Relaxed structures from a DFT study of interstitial C near the interface of SiO2 on the polar faces of 4H-SiC

They can include metastable forms and reference structures, such as a clean host or a free molecule. Learned potentials proposed many of the starting structures, and made any amorphous part.

A periodic cell (C92H8O63Si120, charge -2), relaxed in r2SCAN:
283
Lattice="11.0972 0 0 -0.4268 11.089 0 -0.8096 0.6209 25.9901" pbc="T T T"
C 1.003 5.199 0.118
C 4.162 4.618 0.348
C 3.254 7.695 0.426
C 4.972 1.665 0.638
Si 2.723 5.837 0.575
C 6.22 6.878 0.647
C 7.992 1.055 0.744
C 8.329 9.029 0.698
C 2.357 10.566 0.726
C 10.889 0.114 0.76
C 1.927 2.4 0.762
C 10.066 3.083 0.759
C 7.081 3.916 0.787
C 0.249 8.25 0.812
C 5.343 9.838 0.772
C 9.338 6.067 0.867
Si 3.645 2.947 1.206
Si 5.76 5.154 1.248
Si 0.742 3.748 1.314
Si 7.948 7.301 1.342
Si 4.903 8.085 1.265
Si 1.949 8.774 1.297
Si 7.074 10.33 1.262
Si 4.06 11.062 1.341
Si 1.497 0.682 1.365
Si 6.63 2.202 1.35
Si 8.806 4.344 1.391
Si 10.051 9.467 1.371
Si 9.681 1.401 1.473
Si 0.173 6.449 1.479
C 1.984 5.837 2.143
C 6.59 2.174 3.242
C 3.609 2.941 3.158
C 5.702 5.14 3.173
C 7.862 7.335 3.233
C 4.862 8.078 3.178
C 1.912 8.809 3.223
C 7.036 10.322 3.188
C 4.036 11.055 3.232
C 1.472 0.684 3.256
C 9.598 1.401 3.32
C 0.597 3.628 3.266
C 8.733 4.371 3.276
C 10.006 9.531 3.262
C -0.266 6.601 3.375
C 2.671 5.871 3.47
Si 6.17 0.446 3.845
Si 3.184 1.207 3.836
Si 5.293 3.417 3.83
Si 7.426 5.608 3.836
Si 4.41 6.362 3.843
Si 6.575 8.575 3.808
Si 3.595 9.312 3.845
Si 0.201 1.922 3.902
Si 8.3 2.653 3.88
Si 2.297 4.131 3.888
Si 10.442 4.876 3.913
Si 1.436 7.113 3.945
Si 9.566 7.808 3.894
Si 0.629 10.036 3.862
Si 8.732 10.762 3.879
C 6.564 8.576 5.731
C 6.158 0.43 5.753
C 3.175 1.182 5.761
C 0.183 1.902 5.801
C 8.285 2.643 5.777
C 5.294 3.396 5.752
C 2.314 4.099 5.812
C 10.429 4.858 5.811
C 7.423 5.607 5.75
C 4.44 6.355 5.76
C 1.444 7.123 5.849
C 9.549 7.832 5.798
C 3.591 9.312 5.764
C 0.609 10.045 5.779
C 8.71 10.768 5.777
Si 1.467 0.681 6.395
Si 9.566 1.405 6.38
Si 6.571 2.152 6.369
Si 3.595 2.896 6.404
Si 0.616 3.627 6.408
Si 8.713 4.374 6.375
Si 5.712 5.125 6.366
Si 2.726 5.856 6.386
Si -0.25 6.601 6.399
Si 7.84 7.342 6.36
Si 4.864 8.076 6.372
Si 1.886 8.821 6.416
Si 9.994 9.546 6.396
Si 7.001 10.287 6.381
Si 4.023 11.034 6.379
C 1.466 0.685 8.304
C 9.561 1.403 8.27
C 6.566 2.138 8.269
C 3.604 2.89 8.314
C 0.619 3.635 8.296
C 8.707 4.368 8.27
C 5.71 5.12 8.264
C 2.739 5.853 8.306
C -0.244 6.593 8.287
C 7.838 7.342 8.254
C 4.868 8.077 8.283
C 1.893 8.823 8.315
C 9.996 9.551 8.297
C 6.998 10.29 8.291
C 4.021 11.032 8.296
Si 6.974 3.868 8.848
Si 9.137 6.124 8.845
Si 7.858 0.927 8.915
Si 4.871 1.66 8.946
Si 1.893 2.413 8.935
Si 10.016 3.117 8.866
Si 4.015 4.62 8.927
Si 1.03 5.358 8.924
Si 6.143 6.842 8.897
Si 3.169 7.578 8.926
Si 0.18 8.314 8.914
Si 8.28 9.056 8.905
Si 5.293 9.795 8.923
Si 2.317 10.541 8.928
Si -0.678 11.28 8.913
C 10.029 3.104 10.736
C 6.965 3.856 10.709
C 9.138 6.128 10.702
C 7.861 0.93 10.84
C 4.02 4.619 10.846
C 1.032 5.353 10.845
C 6.146 6.839 10.805
C 3.175 7.579 10.843
C 0.175 8.308 10.814
C 8.279 9.055 10.813
C 5.293 9.794 10.84
C 2.311 10.539 10.825
C -0.684 11.286 10.818
C 4.867 1.658 10.886
C 1.891 2.419 10.852
Si 8.711 4.363 11.123
Si 1.455 0.686 11.425
Si 5.752 5.101 11.405
Si -0.278 6.571 11.412
Si 7.861 7.309 11.403
Si 1.879 8.812 11.432
Si 9.995 9.554 11.411
Si 7.004 10.288 11.45
Si 9.569 1.434 11.465
Si 6.589 2.171 11.464
Si 3.586 2.909 11.509
Si 0.585 3.631 11.469
Si 2.746 5.854 11.468
Si 4.883 8.07 11.473
Si 4.006 11.008 11.489
C 8.72 4.346 12.851
C 1.459 0.685 13.289
C 5.798 5.087 13.293
C -0.303 6.542 13.321
C 7.882 7.279 13.307
C 1.86 8.805 13.313
C 9.998 9.568 13.289
C 7.005 10.286 13.346
C 6.603 2.182 13.407
C 0.547 3.633 13.432
C 2.766 5.868 13.381
C 4.902 8.062 13.425
C 4.003 10.987 13.415
C 9.566 1.459 13.458
C 3.567 2.927 13.479
Si 7.618 5.447 13.822
Si 8.338 2.886 13.907
Si 10.178 4.801 13.874
Si 4.537 6.306 13.941
Si 1.403 7.081 13.914
Si 9.578 7.823 13.866
Si 0.601 10.053 13.905
Si 6.151 0.431 13.975
Si 3.148 1.154 13.975
Si 0.209 1.882 14.013
Si 5.33 3.418 13.98
Si 6.643 8.534 13.98
Si 3.54 9.224 14.043
Si 8.711 10.784 13.952
Si 2.232 4.201 14.052
C 8.702 4.416 15.176
H 1.242 7.157 15.361
O 9.521 7.952 15.501
O 6.032 0.415 15.593
O 2.95 1.035 15.611
O 5.488 3.626 15.618
O 4.775 6.169 15.576
O 6.968 8.567 15.618
O 0.657 10.22 15.556
O 8.713 10.523 15.589
O 0.42 1.669 15.68
O 1.987 4.48 15.673
O 3.314 8.951 15.665
Si 1.525 0.553 16.238
Si 8.466 9.01 16.15
H 8.682 4.457 16.262
Si 5.17 4.919 16.54
H 10.383 1.734 17.09
Si 2.383 5.134 17.107
O 2.423 6.751 17.11
Si 3.075 8.241 17.116
Si 6.21 0.725 17.15
O 7.428 1.773 17.303
O 3.865 4.581 17.434
O 6.263 5.278 17.671
O 8.734 8.942 17.717
O 4.873 1.417 17.762
O 4.547 8.15 17.768
O 1.232 11.508 17.838
O 9.989 1.497 17.943
O 6.089 10.382 17.863
O 2.104 9.108 18.078
O 1.472 4.57 18.315
Si 8.584 2.126 18.38
O 8.706 3.748 18.512
Si 5.57 9.045 18.629
O 8.931 6.451 18.695
Si 8.379 7.959 18.947
Si 1.47 10.322 18.947
O 6.765 8.046 19.061
Si 4.54 2.191 19.153
O 2.981 2.592 19.251
Si 5.876 5.014 19.266
O 5.485 3.456 19.403
Si 8.697 5.045 19.488
Si 1.861 3.684 19.635
O 0.034 10.006 19.598
O 8.125 1.415 19.757
H 4.827 5.904 19.752
O 4.805 9.54 19.942
O 0.507 2.95 20.138
O 7.224 5.2 20.144
O 2.477 10.655 20.192
O 4.933 1.148 20.311
O 9.053 8.546 20.273
O 9.803 4.826 20.633
Si 4.039 10.74 20.685
O 2.408 4.634 20.847
Si 10.093 9.668 20.795
Si 8.644 1.125 21.262
Si -0.515 3.543 21.267
O 9.231 10.95 21.267
O 9.51 2.429 21.685
O 0.968 6.611 21.77
O -0.174 9.026 22.012
O 7.332 0.894 22.184
Si 1.637 5.191 22.183
O 4.553 10.599 22.205
O 0.431 4.111 22.456
Si 0.154 7.625 22.747
O 9.806 6.931 23.108
Si 5.633 11.462 23.079
O 2.599 5.433 23.451
O 5.196 1.467 23.836
O 1.203 7.945 23.947
O 8.593 4.481 24.023
O 4.305 3.68 24.112
O 4.022 8.268 24.141
O 5.142 6.044 24.188
O 6.766 8.245 24.242
O 2.385 10.218 24.168
O 9.723 2.077 24.306
Si 9.433 5.886 24.315
O 8.755 10.411 24.318
O 6.212 10.619 24.302
O 0.019 11.344 24.298
O 2.637 1.677 24.372
Si 3.812 5.137 24.514
Si 2.514 8.671 24.625
Si 4.123 2.227 24.749
O -0.196 5.416 24.797
Si 5.371 7.551 24.76
Si 7.391 9.662 24.842
Si 10.078 0.595 24.89
Si 1.523 11.383 24.873
Si 8.755 3.18 25.038
O 7.416 2.17 25.327
O 8.639 6.782 25.395
H 1.018 3.042 25.658
H 6.306 4.514 25.683
H -0.622 8.794 25.711
H 4.499 10.487 25.67

A periodic cell (C92H8O63Si120, charge -1, net moment 1 μB), relaxed in r2SCAN:
283
Lattice="11.0972 0 0 -0.4268 11.089 0 -0.8096 0.6209 25.9901" pbc="T T T"
Si 0.625 3.644 0.302
C 1.924 2.297 0.394
C 4.037 4.646 0.536
C 4.911 1.629 0.64
C 9.95 3.036 0.628
C 10.825 0.109 0.728
C 6.135 6.854 0.718
C 3.141 7.609 0.664
C 8.255 9.024 0.703
C 2.296 10.543 0.726
C 7.914 1.018 0.778
C 7.011 3.885 0.807
C 9.192 6.038 0.793
C 0.166 8.258 0.823
C 5.281 9.806 0.783
Si 3.529 2.922 1.216
C 1.023 5.242 1.195
Si 1.44 0.696 1.29
Si 5.716 5.124 1.325
Si 2.762 5.856 1.296
Si 7.851 7.306 1.335
Si 4.855 8.081 1.345
Si 7.008 10.314 1.291
Si 4.01 11.045 1.347
Si 9.633 1.393 1.448
Si 6.559 2.172 1.374
Si 8.743 4.305 1.372
Si 1.874 8.814 1.354
Si 9.971 9.497 1.367
Si -0.235 6.55 1.495
C 1.251 4.119 2.156
C 1.463 0.73 3.199
C 3.639 2.883 3.164
C 5.719 5.132 3.224
C 2.821 5.934 3.232
C 7.874 7.337 3.231
C 4.887 8.102 3.233
C 1.893 8.838 3.242
C 7.028 10.331 3.203
C 4.023 11.046 3.236
C 9.602 1.43 3.297
C 6.588 2.168 3.257
C 8.716 4.382 3.258
C -0.252 6.624 3.349
C 9.989 9.558 3.252
C 0.547 3.715 3.388
Si 2.377 4.161 3.745
Si 3.181 1.204 3.843
Si 6.595 8.596 3.838
Si 6.158 0.448 3.862
Si 0.211 1.957 3.89
Si 8.296 2.66 3.884
Si 5.304 3.397 3.853
Si 7.428 5.613 3.854
Si 4.475 6.386 3.881
Si 1.497 7.103 3.884
Si 9.57 7.847 3.906
Si 3.602 9.327 3.867
Si 0.611 10.078 3.853
Si 8.725 10.795 3.881
Si 10.385 4.911 3.953
C 2.363 4.163 5.745
C 6.592 8.595 5.746
C 6.163 0.443 5.761
C 3.179 1.2 5.758
C 0.2 1.937 5.781
C 8.297 2.663 5.775
C 5.313 3.409 5.76
C 10.421 4.896 5.823
C 7.443 5.625 5.757
C 4.473 6.381 5.775
C 1.488 7.107 5.779
C 9.574 7.853 5.792
C 3.606 9.33 5.77
C 0.618 10.072 5.764
C 8.723 10.797 5.773
Si 1.477 0.708 6.396
Si 9.584 1.434 6.382
Si 6.584 2.166 6.38
Si 3.607 2.929 6.388
Si 0.654 3.672 6.369
Si 8.72 4.391 6.395
Si 5.734 5.138 6.379
Si 2.768 5.869 6.391
Si -0.225 6.62 6.394
Si 7.862 7.358 6.374
Si 4.889 8.101 6.389
Si 1.902 8.833 6.392
Si 10.007 9.575 6.397
Si 7.016 10.31 6.394
Si 4.03 11.056 6.391
C 1.478 0.703 8.297
C 9.58 1.423 8.264
C 6.583 2.154 8.272
C 3.616 2.911 8.3
C 0.646 3.659 8.266
C 8.725 4.384 8.276
C 5.73 5.137 8.267
C 2.761 5.875 8.3
C -0.215 6.617 8.273
C 7.861 7.36 8.256
C 4.889 8.098 8.287
C 1.905 8.832 8.291
C 10.013 9.571 8.291
C 7.017 10.31 8.294
C 4.034 11.05 8.296
Si 9.161 6.142 8.844
Si 7.878 0.948 8.921
Si 4.884 1.68 8.946
Si 1.911 2.433 8.93
Si 10.043 3.137 8.859
Si 6.992 3.883 8.858
Si 4.033 4.636 8.928
Si 1.054 5.376 8.92
Si 6.164 6.859 8.904
Si 3.188 7.598 8.926
Si 0.198 8.335 8.914
Si 8.299 9.076 8.91
Si 5.311 9.816 8.931
Si 2.33 10.556 8.922
Si -0.662 11.299 8.915
C 10.054 3.12 10.727
C 6.986 3.871 10.712
C 9.162 6.144 10.696
C 7.882 0.948 10.84
C 1.91 2.435 10.845
C 4.04 4.634 10.843
C 1.053 5.368 10.837
C 6.167 6.855 10.805
C 3.194 7.596 10.838
C 0.195 8.324 10.809
C 8.299 9.07 10.811
C 5.313 9.812 10.841
C 2.328 10.552 10.817
C -0.665 11.301 10.814
C 4.884 1.675 10.883
Si 8.734 4.378 11.121
Si 1.474 0.702 11.425
Si 5.772 5.116 11.408
Si -0.255 6.587 11.412
Si 7.884 7.324 11.404
Si 1.899 8.827 11.434
Si 10.015 9.57 11.412
Si 9.59 1.451 11.468
Si 6.608 2.186 11.467
Si 3.604 2.924 11.512
Si 0.606 3.646 11.47
Si 2.767 5.87 11.468
Si 4.903 8.087 11.477
Si 7.025 10.304 11.453
Si 4.022 11.024 11.49
C 8.743 4.358 12.848
C 1.48 0.698 13.287
C 5.819 5.1 13.291
C -0.281 6.555 13.317
C 7.904 7.292 13.304
C 1.882 8.819 13.313
C 10.019 9.58 13.286
C 7.027 10.298 13.345
C 6.623 2.193 13.407
C 0.569 3.646 13.431
C 2.788 5.881 13.379
C 4.923 8.076 13.425
C 4.02 11.001 13.414
C 9.588 1.473 13.457
C 3.587 2.938 13.481
Si 7.64 5.459 13.82
Si 8.359 2.899 13.906
Si 10.2 4.814 13.873
Si 4.559 6.32 13.942
Si 1.424 7.094 13.914
Si 9.6 7.835 13.866
Si 0.62 10.065 13.905
Si 6.171 0.441 13.973
Si 3.166 1.165 13.985
Si 0.231 1.894 14.016
Si 5.352 3.431 13.982
Si 6.666 8.546 13.982
Si 3.561 9.238 14.048
Si 8.732 10.796 13.954
Si 2.255 4.213 14.052
C 8.723 4.43 15.173
H 1.261 7.169 15.361
O 9.546 7.962 15.499
O 6.053 0.407 15.589
O 2.961 1.037 15.621
O 5.516 3.64 15.617
O 4.804 6.185 15.574
O 6.993 8.576 15.618
O 0.672 10.224 15.554
O 8.736 10.532 15.59
O 0.439 1.675 15.681
O 2.015 4.489 15.672
O 3.339 8.964 15.671
Si 1.534 0.552 16.249
Si 8.491 9.018 16.154
H 8.703 4.47 16.259
Si 5.202 4.934 16.539
Si 6.237 0.713 17.146
H 10.416 1.743 17.095
Si 2.417 5.146 17.102
O 2.449 6.761 17.099
Si 3.095 8.252 17.122
O 7.458 1.757 17.294
O 3.899 4.596 17.432
O 6.298 5.294 17.667
O 8.764 8.943 17.722
O 4.903 1.409 17.757
O 4.557 8.165 17.796
O 10.02 1.486 17.941
O 6.114 10.375 17.865
O 1.212 11.49 17.852
O 2.108 9.104 18.083
O 1.513 4.584 18.316
Si 8.61 2.104 18.374
O 8.72 3.726 18.509
Si 5.6 9.046 18.646
O 8.961 6.438 18.672
Si 8.408 7.944 18.94
Si 1.483 10.311 18.965
Si 4.59 2.193 19.144
O 6.795 8.039 19.06
O 3.034 2.599 19.242
Si 5.915 5.019 19.262
O 5.539 3.455 19.385
Si 8.729 5.034 19.469
Si 1.915 3.689 19.621
O 8.159 1.371 19.747
O 0.092 9.961 19.701
H 4.862 5.896 19.758
O 4.867 9.55 19.98
O 0.565 2.933 20.099
O 7.264 5.204 20.141
O 2.518 10.67 20.177
O 4.985 1.155 20.308
O 9.084 8.504 20.28
O 9.846 4.804 20.603
Si 4.068 10.755 20.682
O 2.458 4.64 20.844
Si -0.988 9.61 20.857
Si -0.469 3.515 21.215
Si 8.679 1.095 21.251
O 9.246 10.902 21.308
O 9.565 2.397 21.647
O 0.992 6.615 21.774
O -0.254 8.932 22.134
O 7.361 0.884 22.182
Si 1.658 5.184 22.164
O 4.517 10.642 22.231
O 0.477 4.078 22.405
Si 0.105 7.505 22.801
O 9.828 6.677 23.12
Si 5.628 11.515 23.055
O 2.524 5.473 23.496
O 5.254 1.619 23.747
O 8.322 4.387 23.979
O 1.024 7.702 24.14
O 9.515 1.984 24.248
O 4.034 3.669 24.247
O 2.743 1.405 24.281
Si 9.37 5.647 24.288
O 5.053 5.96 24.33
O 3.854 8.12 24.299
O 6.638 8.216 24.311
O 2.17 9.952 24.269
O 8.697 10.329 24.328
O 6.144 10.636 24.294
O -0.043 11.37 24.291
Si 3.645 5.155 24.638
Si 4.106 2.162 24.743
O -0.385 4.864 24.75
Si 5.267 7.487 24.846
Si 2.333 8.439 24.8
Si 7.292 9.65 24.845
Si 1.464 11.257 24.866
Si 9.566 11.64 24.856
Si 8.514 3.071 24.955
O 7.229 2.082 25.346
O 8.665 6.678 25.346
H 1.369 2.588 25.371
H 6.211 4.502 25.703
H -0.667 8.811 25.719
H 4.445 10.426 25.679

A periodic cell (C92H8O63Si120, charge -1, net moment 1 μB), relaxed in r2SCAN:
283
Lattice="11.0972 0 0 -0.4268 11.089 0 -0.8096 0.6209 25.9901" pbc="T T T"
C 9.952 3.037 0.476
C 4.078 4.647 0.548
C 10.843 0.119 0.716
C 7.893 1.041 0.742
C 4.9 1.647 0.66
C 6.143 6.872 0.703
C 3.119 7.616 0.658
C 8.259 9.026 0.695
C 7.022 3.9 0.805
C 9.19 6.038 0.758
C 0.189 8.211 0.804
C 5.263 9.817 0.779
C 2.256 10.631 0.759
C 1.766 2.631 1.115
C 1.073 5.018 1.097
Si 3.602 2.938 1.29
Si 8.779 4.289 1.307
Si 5.745 5.14 1.319
Si 2.755 5.817 1.263
Si 7.866 7.309 1.334
Si 4.848 8.083 1.336
Si 9.992 9.48 1.346
Si 7.004 10.323 1.265
Si 1.413 0.779 1.414
Si 9.644 1.417 1.367
Si 6.567 2.191 1.379
Si -0.166 6.437 1.423
Si 1.864 8.841 1.355
Si 3.997 11.061 1.357
C 1.218 3.78 1.965
C 9.627 1.424 3.249
C 3.676 2.913 3.229
C 8.781 4.355 3.217
C 5.756 5.129 3.223
C 2.819 5.878 3.213
C 7.894 7.327 3.224
C 4.894 8.091 3.227
C 1.91 8.821 3.245
C 10.015 9.534 3.239
C 7.041 10.325 3.185
C 4.037 11.047 3.245
C 1.473 0.674 3.294
C 6.608 2.168 3.261
C 0.684 3.638 3.338
C -0.214 6.581 3.294
Si 7.478 5.595 3.834
Si 6.612 8.584 3.827
Si 8.748 10.782 3.85
Si 6.179 0.442 3.858
Si 3.2 1.198 3.873
Si 0.226 1.912 3.915
Si 8.33 2.645 3.861
Si 5.345 3.403 3.88
Si 2.414 4.155 3.88
Si 10.472 4.859 3.894
Si 4.491 6.367 3.866
Si 1.517 7.08 3.862
Si 9.602 7.815 3.871
Si 3.617 9.32 3.868
Si 0.627 10.039 3.883
C 7.478 5.603 5.742
C 6.616 8.579 5.737
C 6.187 0.429 5.759
C 3.205 1.187 5.781
C 0.218 1.915 5.798
C 8.326 2.643 5.76
C 5.347 3.398 5.779
C 2.389 4.144 5.793
C 10.469 4.859 5.78
C 4.494 6.363 5.767
C 1.515 7.085 5.765
C 9.606 7.824 5.767
C 3.627 9.316 5.771
C 0.639 10.04 5.785
C 8.748 10.779 5.754
Si 1.499 0.682 6.405
Si 9.602 1.412 6.381
Si 6.617 2.15 6.38
Si 3.646 2.905 6.413
Si 0.671 3.644 6.389
Si 8.757 4.369 6.372
Si 5.767 5.126 6.377
Si 2.796 5.864 6.405
Si -0.196 6.592 6.372
Si 7.891 7.338 6.357
Si 4.913 8.086 6.383
Si 1.926 8.81 6.396
Si 10.027 9.548 6.39
Si 7.042 10.294 6.384
Si 4.057 11.039 6.397
C 7.885 7.344 8.243
C 1.499 0.685 8.302
C 9.6 1.404 8.263
C 6.61 2.137 8.271
C 3.642 2.896 8.313
C 0.667 3.641 8.275
C 8.754 4.367 8.258
C 5.756 5.125 8.265
C 2.785 5.861 8.306
C -0.192 6.595 8.257
C 4.912 8.082 8.283
C 1.929 8.812 8.293
C 10.03 9.55 8.285
C 7.04 10.293 8.288
C 4.058 11.034 8.3
Si 9.184 6.125 8.834
Si 7.9 0.929 8.922
Si 1.933 2.414 8.936
Si 10.062 3.118 8.859
Si 7.018 3.868 8.851
Si 4.06 4.623 8.933
Si 1.076 5.361 8.921
Si 6.189 6.846 8.9
Si 3.212 7.584 8.931
Si 0.217 8.315 8.906
Si 8.319 9.058 8.906
Si 5.335 9.799 8.929
Si 2.352 10.538 8.923
Si -0.643 11.279 8.913
Si 4.91 1.663 8.952
C 10.071 3.105 10.726
C 7.007 3.857 10.706
C 9.182 6.129 10.688
C 7.901 0.932 10.839
C 1.929 2.42 10.847
C 4.06 4.622 10.844
C 1.072 5.355 10.836
C 6.188 6.841 10.802
C 3.214 7.582 10.84
C 0.213 8.308 10.802
C 8.316 9.056 10.808
C 5.332 9.796 10.839
C 2.347 10.537 10.816
C -0.647 11.285 10.812
C 4.904 1.661 10.884
Si 8.754 4.364 11.119
Si 1.492 0.686 11.423
Si 5.794 5.103 11.406
Si -0.238 6.573 11.409
Si 7.903 7.31 11.401
Si 1.915 8.812 11.431
Si 10.033 9.554 11.409
Si 9.608 1.435 11.466
Si 6.629 2.172 11.467
Si 3.623 2.911 11.513
Si 0.624 3.632 11.47
Si 2.785 5.856 11.47
Si 4.923 8.072 11.477
Si 7.042 10.29 11.453
Si 4.041 11.008 11.489
C 8.759 4.347 12.845
C 1.494 0.686 13.284
C 5.836 5.088 13.29
C -0.266 6.543 13.314
C 7.92 7.28 13.301
C 1.895 8.806 13.308
C 10.034 9.568 13.282
C 7.04 10.287 13.345
C 6.64 2.182 13.406
C 0.584 3.635 13.427
C 2.803 5.868 13.38
C 4.938 8.063 13.424
C 4.034 10.988 13.409
C 9.604 1.461 13.452
C 3.603 2.928 13.479
Si 7.657 5.447 13.819
Si 8.375 2.888 13.904
Si 10.215 4.803 13.871
Si 4.574 6.307 13.943
Si 1.438 7.082 13.912
Si 9.615 7.824 13.864
Si 0.635 10.054 13.903
Si 6.181 0.431 13.976
Si 3.181 1.154 13.979
Si 0.245 1.883 14.013
Si 5.367 3.419 13.981
Si 6.681 8.534 13.979
Si 3.573 9.226 14.045
Si 8.747 10.785 13.951
Si 2.267 4.202 14.056
C 8.74 4.418 15.171
H 1.271 7.159 15.358
O 9.559 7.954 15.496
O 6.034 0.412 15.59
O 2.976 1.031 15.614
O 5.524 3.626 15.616
O 4.815 6.169 15.574
O 7.006 8.566 15.614
O 0.685 10.22 15.551
O 8.749 10.523 15.585
O 0.451 1.669 15.676
O 2.015 4.479 15.675
O 3.339 8.954 15.664
Si 8.503 9.01 16.15
Si 1.549 0.55 16.243
H 8.72 4.459 16.256
Si 5.203 4.917 16.541
Si 6.222 0.721 17.149
H 10.407 1.737 17.107
Si 2.416 5.135 17.11
O 2.454 6.75 17.095
Si 3.089 8.246 17.118
O 7.441 1.771 17.275
O 3.897 4.575 17.428
O 6.292 5.274 17.676
O 8.768 8.941 17.716
O 4.891 1.406 17.785
O 4.555 8.161 17.781
O 1.236 11.5 17.844
O 9.994 1.477 17.943
O 6.112 10.377 17.853
O 2.095 9.098 18.072
O 1.514 4.592 18.332
Si 8.586 2.11 18.366
O 8.711 3.73 18.508
Si 5.596 9.046 18.629
O 8.949 6.439 18.667
Si 8.403 7.947 18.935
O 6.79 8.04 19.046
Si 1.471 10.31 18.954
Si 4.571 2.187 19.176
O 3.023 2.625 19.288
Si 5.904 5.005 19.27
O 5.537 3.44 19.411
Si 8.715 5.039 19.469
O 0.05 10.004 19.647
O 8.105 1.378 19.728
Si 1.891 3.708 19.657
H 4.843 5.881 19.756
O 4.85 9.544 19.954
O 0.536 2.94 20.106
O 7.252 5.207 20.144
O 2.495 10.635 20.185
O 4.939 1.139 20.34
O 9.078 8.514 20.27
O 9.829 4.816 20.606
Si 4.048 10.724 20.688
Si 10.085 9.651 20.821
O 2.388 4.668 20.893
Si 8.615 1.105 21.238
Si -0.51 3.512 21.218
O 9.189 10.918 21.282
O 9.504 2.407 21.624
O 0.883 6.598 21.853
O 7.283 0.901 22.15
O -0.22 9.012 22.075
Si 1.573 5.179 22.225
O 4.521 10.567 22.227
O 0.414 4.05 22.432
Si 0.01 7.585 22.801
O 9.613 6.928 23.04
Si 5.584 11.495 23.056
O 2.456 5.431 23.561
O 5.098 1.523 23.737
O 8.304 4.419 23.886
O 0.971 7.838 24.111
O 9.244 1.85 24.173
Si 9.198 5.817 24.174
O 4.149 3.708 24.255
O 5.006 6.022 24.296
O 3.809 8.186 24.295
O 6.563 8.282 24.251
O 2.181 10.081 24.339
O 8.73 10.257 24.338
O 6.189 10.712 24.32
O -0.082 11.423 24.263
O 2.594 1.604 24.383
Si 3.646 5.164 24.644
O -0.459 5.343 24.634
Si 4.058 2.204 24.757
H 0.093 3.146 24.75
Si 5.225 7.539 24.826
Si 2.292 8.529 24.79
Si 7.291 9.652 24.833
Si 9.522 11.636 24.834
Si 8.406 3.081 24.868
Si 1.401 11.372 24.898
O 7.053 2.191 25.325
O 8.417 6.723 25.29
H 6.19 4.505 25.701
H -0.626 8.81 25.698
H 4.418 10.443 25.675
Si -0.158 4.169 25.811
